Relaxed structures: C2/c Li3TaO4(001) on Pm-3m SrTiO3(100)

2 cells of Li3TaO4(001) on 5 of SrTiO3(100), with [010] along [012]; the film is strained by +3.5% and +3.1% in the plane and −2.4% along its normal. The learned potential PET-MAD placed the film on the substrate, for up to three pairs of terminations. DFT then relaxed up to 6 Å on each side of the interface, with the rest of the substrate held and the rest of the film rigid, and the same atoms of each slab alone.

The interface (Li60O155Sr25Ta20Ti25), relaxed in r2SCAN+rVV10:
285
Lattice="3.902 7.804 0 -7.804 3.902 0 0 0 51.84" pbc="T T F"
Ti -2.012 1.905 6.846
O -3.856 1.979 6.758
O 0.046 1.979 6.758
O -5.815 3.936 6.752
O -1.913 3.936 6.752
Ti -5.914 5.807 6.846
Ti -2.012 5.807 6.846
Ti 1.89 5.807 6.846
O -3.856 5.881 6.758
O 0.046 5.881 6.758
O -5.815 7.838 6.752
O -1.913 7.838 6.752
O 1.989 7.838 6.752
Ti -2.012 9.709 6.846
O -3.856 9.783 6.758
Sr -3.937 3.886 8.586
Sr -0.035 3.886 8.586
Sr -3.937 7.788 8.586
Sr -0.035 7.788 8.586
Sr 3.867 7.788 8.586
O -1.932 1.957 8.687
O -5.834 5.859 8.687
O -1.932 5.859 8.687
O 1.97 5.859 8.687
O -1.932 9.761 8.687
O -3.88 1.952 10.637
O 0.022 1.952 10.637
O -5.825 3.902 10.637
O -1.923 3.902 10.637
O -3.88 5.854 10.637
O 0.022 5.854 10.637
O -5.825 7.804 10.637
O -1.923 7.804 10.637
O 1.979 7.804 10.637
O -3.88 9.755 10.637
Ti -1.994 1.948 10.654
Ti -5.896 5.85 10.654
Ti -1.994 5.85 10.654
Ti 1.908 5.85 10.654
Ti -1.994 9.752 10.654
Sr 0 0 12.576
O -1.951 1.951 12.576
Sr -3.902 3.902 12.576
Sr 0 3.902 12.576
O -5.853 5.853 12.576
O -1.951 5.853 12.576
O 1.951 5.853 12.576
Sr -3.902 7.804 12.576
Sr 0 7.804 12.576
O -1.951 9.755 12.576
O -3.902 1.951 14.527
Ti -1.951 1.951 14.527
O 0 1.951 14.527
O -5.853 3.902 14.527
O -1.951 3.902 14.527
O 1.951 3.902 14.527
Ti -5.853 5.853 14.527
O -3.902 5.853 14.527
Ti -1.951 5.853 14.527
O 0 5.853 14.527
Ti 1.951 5.853 14.527
O -1.951 7.804 14.527
O 1.951 7.804 14.527
O -3.902 9.755 14.527
Ti -1.951 9.755 14.527
Sr 0 0 16.478
O -1.951 1.951 16.478
Sr -3.902 3.902 16.478
Sr 0 3.902 16.478
O -5.853 5.853 16.478
O -1.951 5.853 16.478
O 1.951 5.853 16.478
Sr -3.902 7.804 16.478
Sr 0 7.804 16.478
O -1.951 9.755 16.478
O -3.902 1.951 18.429
Ti -1.951 1.951 18.429
O 0 1.951 18.429
O -5.853 3.902 18.429
O -1.951 3.902 18.429
O 1.951 3.902 18.429
Ti -5.853 5.853 18.429
O -3.902 5.853 18.429
Ti -1.951 5.853 18.429
O 0 5.853 18.429
Ti 1.951 5.853 18.429
O -1.951 7.804 18.429
O 1.951 7.804 18.429
O -3.902 9.755 18.429
Ti -1.951 9.755 18.429
Sr -7.771 3.932 20.333
Sr -3.866 7.765 20.349
Sr -0.024 7.826 20.346
O -1.977 1.942 20.353
Sr -3.9 3.909 20.351
Sr -0.04 3.882 20.351
O -1.929 5.842 20.381
O 1.94 5.82 20.396
O -5.839 5.895 20.37
O -1.961 9.759 20.359
O -0.034 1.965 22.213
Ti 1.972 5.837 22.247
O -5.841 3.919 22.291
O -1.932 7.81 22.309
O 1.948 7.755 22.31
O -3.893 9.743 22.32
O 0 9.745 22.272
Ti -1.956 1.947 22.363
O -1.968 3.892 22.381
O 0.055 5.822 22.437
Ti -5.875 5.883 22.379
O -3.917 5.858 22.398
Ti -1.95 5.85 22.44
O -5.826 7.829 22.393
Ti -1.931 9.742 22.352
Sr 0.01 0.044 24.017
Sr -3.978 3.858 24.082
O -1.972 1.8 24.246
Sr -0.073 3.882 24.246
O -6.135 5.883 24.244
Sr -3.834 7.835 24.158
Sr 0.07 7.753 24.163
O -1.902 5.93 24.269
O -1.885 9.811 24.264
O 2.213 5.891 24.531
Li -6.061 6.049 26.12
Li -1.892 1.658 26.22
O -4.381 5.26 26.227
Li -2.082 10.005 26.152
O -1.45 3.56 26.425
Ta 2.478 6.082 26.472
O 3.384 7.746 26.476
O -3.63 8.892 26.485
O 0.661 6.817 26.617
O 1.56 4.089 26.738
O -4.044 2.501 26.859
Li -3.748 7.065 27.039
Ta -2.962 4.43 27.122
Li -0.309 5.143 27.057
Li -0.985 7.442 27.127
O -2.112 6.064 27.355
Li 0.087 0.339 28.393
O 2.496 5.842 28.529
Li -3.344 9.11 28.591
O 0.866 2.174 28.695
Ta 1.712 3.881 28.711
Li 0.99 7.124 28.848
O -1.216 8.229 28.772
Ta -0.223 9.818 28.781
O -2.375 1.327 28.877
Li -1.026 2.823 28.905
O -6.033 3.1 28.871
O -3.359 4.028 28.918
O -0.114 4.829 28.896
O -4.307 7.114 28.877
Li -5.178 5.092 29.05
Li -2.394 6.651 29.094
O -4.37 2.249 30.741
O 1.595 4.156 30.711
Li 2.632 6.036 30.691
O -0.155 0.121 30.755
Li -1.836 1.216 30.797
Li -3.157 4.064 30.834
Ta -0.428 4.983 30.831
O -2.026 5.965 30.798
Ta -2.446 10.851 30.83
Li 0.687 2.082 30.919
O -1.147 3.22 30.916
O -5.272 4.932 30.918
O 0.665 6.839 30.869
Li -4.161 7.32 30.854
Li -1.287 8.02 30.93
O -3.2 9.115 30.88
Li -4.088 2.152 32.75
Li -1.532 2.988 32.837
O -6.013 3.259 32.772
Li 1.765 4.103 32.75
Ta -4.938 5.118 32.832
O -0.16 5.21 32.772
O -4.236 6.883 32.769
Ta 0.915 7.069 32.832
Li -3.483 8.841 32.837
O 1.617 8.834 32.769
Li -0.254 0.196 32.928
O 0.862 2.039 32.901
O -3.303 4.163 32.899
Li -2.205 6.048 32.928
O 2.55 6.114 32.899
O -1.089 7.892 32.901
Ta 0.654 2.331 34.846
O -1.119 3.012 34.779
Li -6.103 3.118 34.756
Li -3.074 3.767 34.84
O -5.299 5.144 34.778
Li -0.25 5.069 34.756
Li 2.779 5.718 34.84
O 0.554 7.095 34.778
Ta -1.297 8.184 34.846
O -3.07 8.865 34.779
O -0.187 0.333 34.91
Li -2.214 1.221 34.922
O 1.591 3.978 34.904
O -2.138 6.186 34.91
Li -4.165 7.074 34.922
O -0.36 9.831 34.904
O 0.645 1.976 36.786
O -3.074 4.182 36.794
Li -5.124 4.98 36.771
Ta -2.141 5.832 36.849
O 2.779 6.133 36.794
Li 0.729 6.931 36.771
O -1.306 7.829 36.786
Ta 3.712 7.783 36.849
O -2.049 1.065 36.917
Li -4.254 2.437 36.854
Li -1.234 3.09 36.941
O -6.221 3.201 36.915
Li 1.599 4.388 36.854
O -0.368 5.152 36.915
O -4 6.918 36.917
Li -3.185 8.942 36.941
O -0.405 0.27 38.794
O -4.041 2.042 38.796
Li 0.714 2.105 38.769
O 1.812 3.993 38.796
O -2.356 6.123 38.794
Li -1.238 7.958 38.769
O -1.33 2.953 38.925
Li -5.795 3.211 38.857
Li -3.242 4.057 38.944
O -5.054 5.175 38.928
Li 0.058 5.162 38.857
Li 2.611 6.008 38.944
Ta -4.357 6.94 38.863
O 0.799 7.127 38.928
O -3.281 8.806 38.925
Ta 1.496 8.891 38.863
Li -0.209 0.217 40.77
O -2.111 1.299 40.799
O -0.298 4.912 40.785
Li -2.16 6.07 40.77
O -4.062 7.152 40.799
O -2.249 10.765 40.785
Li -4.154 2.147 40.908
O 0.569 2.167 40.931
Ta -1.041 3.172 40.864
O -3.02 3.979 40.925
Li 1.699 4.098 40.908
Li -5.447 4.903 40.855
O 2.833 5.93 40.925
Li 0.406 6.854 40.855
O -1.382 8.02 40.931
Ta -2.992 9.025 40.864
Li -2.148 1.237 42.786
O -1.392 3.229 42.817
O -5.038 4.885 42.778
Li -6.937 5.608 42.846
O 0.815 6.836 42.778
Li -4.099 7.089 42.786
Li -1.084 7.559 42.846
O -3.343 9.082 42.817
O -4.042 2.168 42.876
O 1.811 4.119 42.876
Ta -3.239 4.31 42.894
Ta 2.614 6.261 42.894
Li -6.136 3.099 42.986
Li -0.283 5.05 42.986
O -2.331 5.956 42.956
O 3.522 7.907 42.956
Ta 1.699 3.798 44.729
Ta -0.252 9.651 44.729
O 0.942 2.074 44.796
O -3.297 3.935 44.771
O 2.556 5.886 44.771
O -1.009 7.927 44.796
Li -0.526 0.735 44.903
Li -1.366 3.285 44.934
Li -2.477 6.588 44.903
Li -3.317 9.138 44.934
Li -5.282 4.701 44.955
Li 0.57 6.652 44.955
O -2.33 1.425 45.123
O 0.089 4.756 45.108
O -4.281 7.278 45.123
O -1.862 10.609 45.108
